Relaxed structures from a DFT study of Ru(CH3CH(CH2)CH3)Cl(CO)3 adsorbed on Al-terminated RuAl(100)

They can include metastable forms and reference structures, such as a clean host or a free molecule. Learned potentials proposed many of the starting structures, and made any amorphous part.

A slab (Al72C7ClH9O3Ru55), relaxed in rev-vdW-DF2 with the first 72 atoms held:
147
Lattice="12.6974 0 0 0 12.6974 0 0 0 27.5" pbc="T T F"
Al 0 0 6
Al 4.233 0 6
Al 8.465 0 6
Al 2.116 2.116 6
Al 6.349 2.116 6
Al 10.581 2.116 6
Al 0 4.233 6
Al 4.233 4.233 6
Al 8.465 4.233 6
Al 2.116 6.349 6
Al 6.349 6.349 6
Al 10.581 6.349 6
Al 0 8.465 6
Al 4.233 8.465 6
Al 8.465 8.465 6
Al 2.116 10.581 6
Al 6.349 10.581 6
Al 10.581 10.581 6
Ru 2.116 0 7.496
Ru 6.349 0 7.496
Ru 10.581 0 7.496
Ru 0 2.116 7.496
Ru 4.233 2.116 7.496
Ru 8.465 2.116 7.496
Ru 2.116 4.233 7.496
Ru 6.349 4.233 7.496
Ru 10.581 4.233 7.496
Ru 0 6.349 7.496
Ru 4.233 6.349 7.496
Ru 8.465 6.349 7.496
Ru 2.116 8.465 7.496
Ru 6.349 8.465 7.496
Ru 10.581 8.465 7.496
Ru 0 10.581 7.496
Ru 4.233 10.581 7.496
Ru 8.465 10.581 7.496
Al 0 0 8.993
Al 4.233 0 8.993
Al 8.465 0 8.993
Al 2.116 2.116 8.993
Al 6.349 2.116 8.993
Al 10.581 2.116 8.993
Al 0 4.233 8.993
Al 4.233 4.233 8.993
Al 8.465 4.233 8.993
Al 2.116 6.349 8.993
Al 6.349 6.349 8.993
Al 10.581 6.349 8.993
Al 0 8.465 8.993
Al 4.233 8.465 8.993
Al 8.465 8.465 8.993
Al 2.116 10.581 8.993
Al 6.349 10.581 8.993
Al 10.581 10.581 8.993
Ru 2.116 0 10.489
Ru 6.349 0 10.489
Ru 10.581 0 10.489
Ru 0 2.116 10.489
Ru 4.233 2.116 10.489
Ru 8.465 2.116 10.489
Ru 2.116 4.233 10.489
Ru 6.349 4.233 10.489
Ru 10.581 4.233 10.489
Ru 0 6.349 10.489
Ru 4.233 6.349 10.489
Ru 8.465 6.349 10.489
Ru 2.116 8.465 10.489
Ru 6.349 8.465 10.489
Ru 10.581 8.465 10.489
Ru 0 10.581 10.489
Ru 4.233 10.581 10.489
Ru 8.465 10.581 10.489
Al 8.465 0 11.952
Al 2.117 2.11 11.957
Al 6.348 2.116 11.952
Al 10.58 2.121 11.957
Al 4.234 4.231 11.951
Al 8.466 4.235 11.956
Al 12.696 4.238 11.957
Al 2.112 6.349 11.959
Al 6.356 6.346 11.957
Al 10.581 6.353 11.973
Al 4.229 8.467 11.955
Al 8.475 8.463 11.96
Al 12.694 8.469 11.974
Al 2.113 10.583 11.97
Al 6.345 10.582 11.955
Al 10.584 10.575 11.969
Al 0.002 12.69 11.961
Al 4.229 12.695 11.957
Ru 6.346 0.001 13.523
Ru 10.576 -0.001 13.531
Ru -0.001 2.117 13.52
Ru 4.233 2.115 13.528
Ru 8.462 2.118 13.523
Ru 2.119 4.233 13.525
Ru 6.349 4.23 13.527
Ru 10.58 4.253 13.537
Ru 4.232 6.342 13.523
Ru 8.487 6.345 13.541
Ru 12.683 6.367 13.527
Ru 2.102 8.469 13.517
Ru 6.35 8.463 13.516
Ru 10.601 8.455 13.548
Ru 0 10.564 13.542
Ru 4.222 10.581 13.544
Ru 8.467 10.584 13.53
Ru 2.118 12.684 13.547
Al 4.234 -0.001 14.781
Al 8.462 0.002 14.771
Al 2.112 2.113 14.773
Al 6.348 2.115 14.777
Al 10.583 2.128 14.767
Al 4.23 4.233 14.774
Al 8.468 4.233 14.777
Al 0.002 4.252 14.757
Al 2.096 6.358 14.781
Al 6.359 6.351 14.768
Al 4.216 8.456 14.754
Al 8.479 8.463 14.757
Al 6.347 10.576 14.771
Al 10.58 10.578 14.82
Al 12.692 12.681 14.761
Al 0.011 8.458 14.946
Al 2.109 10.565 14.872
Al 10.606 6.366 14.95
H 2.057 6.898 16.784
O 1.93 10.261 16.922
O 10.54 10.439 17.07
C 1.12 9.416 17.213
Cl 10.762 6.385 17.27
H 0.774 5.77 17.376
C 11.231 9.557 17.448
C 1.38 6.651 17.647
H 3.786 5.22 17.652
Ru 12.548 8.238 17.739
H 3.87 7.737 18.238
H 2.467 4.206 18.296
C 3.125 5.059 18.524
C 2.316 6.332 18.815
C 3.257 7.496 19.126
H 3.763 4.784 19.378
H 2.704 8.404 19.406
H 1.694 6.132 19.707
C 12.461 7.995 19.672
H 3.947 7.246 19.946
O 12.519 8.08 20.821

A slab (Al72C7ClH9O3Ru55), relaxed in rev-vdW-DF2 with the first 72 atoms held:
147
Lattice="12.6974 0 0 0 12.6974 0 0 0 27.5" pbc="T T F"
Al 0 0 6
Al 4.233 0 6
Al 8.465 0 6
Al 2.116 2.116 6
Al 6.349 2.116 6
Al 10.581 2.116 6
Al 0 4.233 6
Al 4.233 4.233 6
Al 8.465 4.233 6
Al 2.116 6.349 6
Al 6.349 6.349 6
Al 10.581 6.349 6
Al 0 8.465 6
Al 4.233 8.465 6
Al 8.465 8.465 6
Al 2.116 10.581 6
Al 6.349 10.581 6
Al 10.581 10.581 6
Ru 2.116 0 7.496
Ru 6.349 0 7.496
Ru 10.581 0 7.496
Ru 0 2.116 7.496
Ru 4.233 2.116 7.496
Ru 8.465 2.116 7.496
Ru 2.116 4.233 7.496
Ru 6.349 4.233 7.496
Ru 10.581 4.233 7.496
Ru 0 6.349 7.496
Ru 4.233 6.349 7.496
Ru 8.465 6.349 7.496
Ru 2.116 8.465 7.496
Ru 6.349 8.465 7.496
Ru 10.581 8.465 7.496
Ru 0 10.581 7.496
Ru 4.233 10.581 7.496
Ru 8.465 10.581 7.496
Al 0 0 8.993
Al 4.233 0 8.993
Al 8.465 0 8.993
Al 2.116 2.116 8.993
Al 6.349 2.116 8.993
Al 10.581 2.116 8.993
Al 0 4.233 8.993
Al 4.233 4.233 8.993
Al 8.465 4.233 8.993
Al 2.116 6.349 8.993
Al 6.349 6.349 8.993
Al 10.581 6.349 8.993
Al 0 8.465 8.993
Al 4.233 8.465 8.993
Al 8.465 8.465 8.993
Al 2.116 10.581 8.993
Al 6.349 10.581 8.993
Al 10.581 10.581 8.993
Ru 2.116 0 10.489
Ru 6.349 0 10.489
Ru 10.581 0 10.489
Ru 0 2.116 10.489
Ru 4.233 2.116 10.489
Ru 8.465 2.116 10.489
Ru 2.116 4.233 10.489
Ru 6.349 4.233 10.489
Ru 10.581 4.233 10.489
Ru 0 6.349 10.489
Ru 4.233 6.349 10.489
Ru 8.465 6.349 10.489
Ru 2.116 8.465 10.489
Ru 6.349 8.465 10.489
Ru 10.581 8.465 10.489
Ru 0 10.581 10.489
Ru 4.233 10.581 10.489
Ru 8.465 10.581 10.489
Al 8.464 0 11.952
Al 2.115 2.11 11.957
Al 6.349 2.121 11.957
Al 10.582 2.116 11.952
Al -0.001 4.231 11.951
Al 4.234 4.238 11.957
Al 8.464 4.235 11.956
Al 2.12 6.349 11.959
Al 10.574 6.346 11.957
Al 6.349 6.353 11.973
Al 0.004 8.467 11.955
Al 4.236 8.469 11.974
Al 8.455 8.463 11.96
Al 2.119 10.583 11.969
Al 6.346 10.575 11.969
Al 10.585 10.582 11.955
Al 0.004 12.695 11.957
Al 4.231 12.691 11.96
Ru 6.354 -0.001 13.531
Ru 10.583 0.001 13.523
Ru -0.001 2.115 13.528
Ru 4.233 2.118 13.52
Ru 8.467 2.118 13.523
Ru 2.113 4.233 13.526
Ru 10.581 4.23 13.528
Ru 6.35 4.253 13.537
Ru 0 6.343 13.523
Ru 8.443 6.345 13.541
Ru 4.247 6.368 13.527
Ru 2.131 8.47 13.516
Ru 6.329 8.455 13.548
Ru 10.58 8.463 13.516
Ru 0.01 10.581 13.544
Ru 4.233 10.564 13.541
Ru 8.463 10.584 13.53
Ru 2.114 12.684 13.547
Al -0.001 -0.001 14.78
Al 8.468 0.002 14.771
Al 2.12 2.113 14.773
Al 6.347 2.128 14.767
Al 10.581 2.116 14.777
Al 0.002 4.233 14.774
Al 8.462 4.233 14.777
Al 4.23 4.253 14.757
Al 2.136 6.358 14.78
Al 10.57 6.351 14.768
Al 0.016 8.456 14.754
Al 8.451 8.463 14.757
Al 6.35 10.578 14.82
Al 10.583 10.576 14.771
Al 4.237 12.681 14.761
Al 4.221 8.459 14.946
Al 2.123 10.566 14.871
Al 6.323 6.366 14.951
H 2.174 6.905 16.779
O 2.304 10.267 16.92
O 6.391 10.438 17.07
C 3.114 9.421 17.212
Cl 6.159 6.381 17.27
H 3.442 5.773 17.395
C 5.7 9.556 17.448
H 0.414 5.266 17.641
C 2.84 6.663 17.651
Ru 4.379 8.241 17.74
H 0.36 7.788 18.208
H 1.714 4.238 18.302
C 1.065 5.101 18.52
C 1.889 6.364 18.811
C 0.959 7.542 19.105
H 0.416 4.839 19.369
H 1.52 8.444 19.39
H 2.498 6.163 19.712
C 4.465 7.997 19.673
H 0.255 7.305 19.917
O 4.404 8.08 20.822

A slab (Al72C7ClH9O3Ru55), relaxed in rev-vdW-DF2 with the first 72 atoms held:
147
Lattice="12.6974 0 0 0 12.6974 0 0 0 27.5" pbc="T T F"
Al 0 0 6
Al 4.233 0 6
Al 8.465 0 6
Al 2.116 2.116 6
Al 6.349 2.116 6
Al 10.581 2.116 6
Al 0 4.233 6
Al 4.233 4.233 6
Al 8.465 4.233 6
Al 2.116 6.349 6
Al 6.349 6.349 6
Al 10.581 6.349 6
Al 0 8.465 6
Al 4.233 8.465 6
Al 8.465 8.465 6
Al 2.116 10.581 6
Al 6.349 10.581 6
Al 10.581 10.581 6
Ru 2.116 0 7.496
Ru 6.349 0 7.496
Ru 10.581 0 7.496
Ru 0 2.116 7.496
Ru 4.233 2.116 7.496
Ru 8.465 2.116 7.496
Ru 2.116 4.233 7.496
Ru 6.349 4.233 7.496
Ru 10.581 4.233 7.496
Ru 0 6.349 7.496
Ru 4.233 6.349 7.496
Ru 8.465 6.349 7.496
Ru 2.116 8.465 7.496
Ru 6.349 8.465 7.496
Ru 10.581 8.465 7.496
Ru 0 10.581 7.496
Ru 4.233 10.581 7.496
Ru 8.465 10.581 7.496
Al 0 0 8.993
Al 4.233 0 8.993
Al 8.465 0 8.993
Al 2.116 2.116 8.993
Al 6.349 2.116 8.993
Al 10.581 2.116 8.993
Al 0 4.233 8.993
Al 4.233 4.233 8.993
Al 8.465 4.233 8.993
Al 2.116 6.349 8.993
Al 6.349 6.349 8.993
Al 10.581 6.349 8.993
Al 0 8.465 8.993
Al 4.233 8.465 8.993
Al 8.465 8.465 8.993
Al 2.116 10.581 8.993
Al 6.349 10.581 8.993
Al 10.581 10.581 8.993
Ru 2.116 0 10.489
Ru 6.349 0 10.489
Ru 10.581 0 10.489
Ru 0 2.116 10.489
Ru 4.233 2.116 10.489
Ru 8.465 2.116 10.489
Ru 2.116 4.233 10.489
Ru 6.349 4.233 10.489
Ru 10.581 4.233 10.489
Ru 0 6.349 10.489
Ru 4.233 6.349 10.489
Ru 8.465 6.349 10.489
Ru 2.116 8.465 10.489
Ru 6.349 8.465 10.489
Ru 10.581 8.465 10.489
Ru 0 10.581 10.489
Ru 4.233 10.581 10.489
Ru 8.465 10.581 10.489
Al 4.229 0 11.955
Al 12.694 0.006 11.973
Al 2.113 2.118 11.969
Al 6.346 2.117 11.955
Al 10.584 2.111 11.969
Al 0.002 4.225 11.96
Al 4.229 4.231 11.956
Al 8.466 4.232 11.953
Al 2.117 6.344 11.957
Al 6.348 6.349 11.952
Al 10.58 6.352 11.957
Al 0 8.47 11.955
Al 4.233 8.465 11.954
Al 8.465 8.467 11.955
Al 2.114 10.58 11.961
Al 6.354 10.579 11.959
Al 10.579 10.585 11.972
Al 8.475 12.696 11.96
Ru 2.102 0.003 13.517
Ru 0.001 2.101 13.541
Ru 4.223 2.118 13.54
Ru 8.468 2.118 13.531
Ru 2.119 4.22 13.547
Ru 6.347 4.234 13.524
Ru 10.576 4.23 13.534
Ru 0 6.348 13.518
Ru 4.233 6.349 13.527
Ru 8.462 6.35 13.523
Ru 2.12 8.468 13.533
Ru 6.349 8.463 13.527
Ru 10.578 8.484 13.533
Ru 4.229 10.575 13.533
Ru 8.487 10.577 13.544
Ru 12.684 10.6 13.518
Ru 6.351 12.696 13.515
Ru 10.6 12.687 13.546
Al 12.694 8.482 14.747
Al 6.347 2.112 14.77
Al 10.582 2.11 14.822
Al 4.234 4.232 14.779
Al 8.462 4.234 14.771
Al 12.693 4.216 14.763
Al 2.112 6.346 14.774
Al 6.349 6.348 14.777
Al 10.583 6.361 14.766
Al 4.232 8.464 14.782
Al 8.468 8.465 14.778
Al 2.089 10.592 14.799
Al 6.359 10.584 14.768
Al 4.218 12.693 14.751
Al 8.48 12.695 14.758
Al 2.111 2.1 14.866
Al 10.612 10.597 14.947
Al 0.009 12.692 14.94
H 2.178 11.328 16.753
O 1.954 1.804 16.937
H 0.83 10.122 16.96
O 10.565 1.94 17.065
C 1.149 0.958 17.234
Cl 10.816 10.595 17.27
C 11.265 1.065 17.444
C 1.445 10.884 17.473
Ru 12.587 12.455 17.731
H 2.984 9.546 18.067
C 2.274 10.232 18.582
H 3.745 11.842 18.655
H 0.863 8.608 18.937
C 3.12 11.251 19.345
C 1.427 9.361 19.51
C 12.468 12.261 19.674
H 2.486 11.954 19.905
H 0.698 9.959 20.076
H 3.79 10.753 20.062
H 2.062 8.833 20.237
O 12.441 12.452 20.812

A slab (Al72C7ClH9O3Ru55), relaxed in rev-vdW-DF2 with the first 72 atoms held:
147
Lattice="12.6974 0 0 0 12.6974 0 0 0 27.5" pbc="T T F"
Al 0 0 6
Al 4.233 0 6
Al 8.465 0 6
Al 2.116 2.116 6
Al 6.349 2.116 6
Al 10.581 2.116 6
Al 0 4.233 6
Al 4.233 4.233 6
Al 8.465 4.233 6
Al 2.116 6.349 6
Al 6.349 6.349 6
Al 10.581 6.349 6
Al 0 8.465 6
Al 4.233 8.465 6
Al 8.465 8.465 6
Al 2.116 10.581 6
Al 6.349 10.581 6
Al 10.581 10.581 6
Ru 2.116 0 7.496
Ru 6.349 0 7.496
Ru 10.581 0 7.496
Ru 0 2.116 7.496
Ru 4.233 2.116 7.496
Ru 8.465 2.116 7.496
Ru 2.116 4.233 7.496
Ru 6.349 4.233 7.496
Ru 10.581 4.233 7.496
Ru 0 6.349 7.496
Ru 4.233 6.349 7.496
Ru 8.465 6.349 7.496
Ru 2.116 8.465 7.496
Ru 6.349 8.465 7.496
Ru 10.581 8.465 7.496
Ru 0 10.581 7.496
Ru 4.233 10.581 7.496
Ru 8.465 10.581 7.496
Al 0 0 8.993
Al 4.233 0 8.993
Al 8.465 0 8.993
Al 2.116 2.116 8.993
Al 6.349 2.116 8.993
Al 10.581 2.116 8.993
Al 0 4.233 8.993
Al 4.233 4.233 8.993
Al 8.465 4.233 8.993
Al 2.116 6.349 8.993
Al 6.349 6.349 8.993
Al 10.581 6.349 8.993
Al 0 8.465 8.993
Al 4.233 8.465 8.993
Al 8.465 8.465 8.993
Al 2.116 10.581 8.993
Al 6.349 10.581 8.993
Al 10.581 10.581 8.993
Ru 2.116 0 10.489
Ru 6.349 0 10.489
Ru 10.581 0 10.489
Ru 0 2.116 10.489
Ru 4.233 2.116 10.489
Ru 8.465 2.116 10.489
Ru 2.116 4.233 10.489
Ru 6.349 4.233 10.489
Ru 10.581 4.233 10.489
Ru 0 6.349 10.489
Ru 4.233 6.349 10.489
Ru 8.465 6.349 10.489
Ru 2.116 8.465 10.489
Ru 6.349 8.465 10.489
Ru 10.581 8.465 10.489
Ru 0 10.581 10.489
Ru 4.233 10.581 10.489
Ru 8.465 10.581 10.489
Al 8.465 0 11.952
Al 2.117 2.111 11.957
Al 6.348 2.116 11.952
Al 10.581 2.121 11.957
Al 4.234 4.231 11.952
Al 8.466 4.235 11.956
Al 12.696 4.239 11.957
Al 2.112 6.349 11.959
Al 6.356 6.346 11.957
Al 10.581 6.353 11.973
Al 4.229 8.467 11.955
Al 8.475 8.463 11.96
Al 12.694 8.469 11.974
Al 2.113 10.583 11.969
Al 6.345 10.582 11.955
Al 10.584 10.575 11.969
Al 0.002 12.691 11.96
Al 4.229 12.695 11.957
Ru 6.346 0.001 13.523
Ru 10.576 -0.001 13.531
Ru 0 2.118 13.52
Ru 4.233 2.116 13.528
Ru 8.462 2.119 13.523
Ru 2.119 4.233 13.526
Ru 6.35 4.231 13.528
Ru 10.58 4.253 13.538
Ru 4.233 6.343 13.523
Ru 8.487 6.345 13.541
Ru 12.684 6.368 13.527
Ru 2.102 8.47 13.516
Ru 6.35 8.463 13.516
Ru 10.601 8.455 13.549
Ru 0 10.565 13.541
Ru 4.222 10.581 13.544
Ru 8.467 10.584 13.53
Ru 2.118 12.684 13.547
Al 4.233 0 14.78
Al 8.462 0.002 14.771
Al 2.112 2.113 14.773
Al 6.349 2.116 14.777
Al 10.583 2.128 14.767
Al 4.231 4.233 14.774
Al 8.468 4.233 14.778
Al 0.002 4.253 14.758
Al 2.097 6.359 14.78
Al 6.36 6.351 14.768
Al 4.216 8.456 14.754
Al 8.479 8.463 14.757
Al 6.347 10.577 14.771
Al 10.58 10.578 14.82
Al 12.692 12.682 14.761
Al 0.012 8.459 14.947
Al 2.109 10.566 14.871
Al 10.608 6.366 14.951
H 2.057 6.908 16.779
O 1.925 10.273 16.918
O 10.536 10.438 17.068
C 1.116 9.426 17.21
Cl 10.778 6.378 17.27
H 0.804 5.777 17.423
C 11.227 9.556 17.446
H 3.843 5.304 17.65
C 1.401 6.674 17.661
Ru 12.551 8.244 17.741
H 3.869 7.837 18.187
H 2.559 4.27 18.331
C 3.2 5.142 18.534
C 2.364 6.399 18.818
C 3.283 7.591 19.092
H 3.857 4.897 19.383
H 2.716 8.488 19.377
H 1.764 6.202 19.725
C 12.464 8.003 19.674
H 3.998 7.368 19.898
O 12.522 8.088 20.823
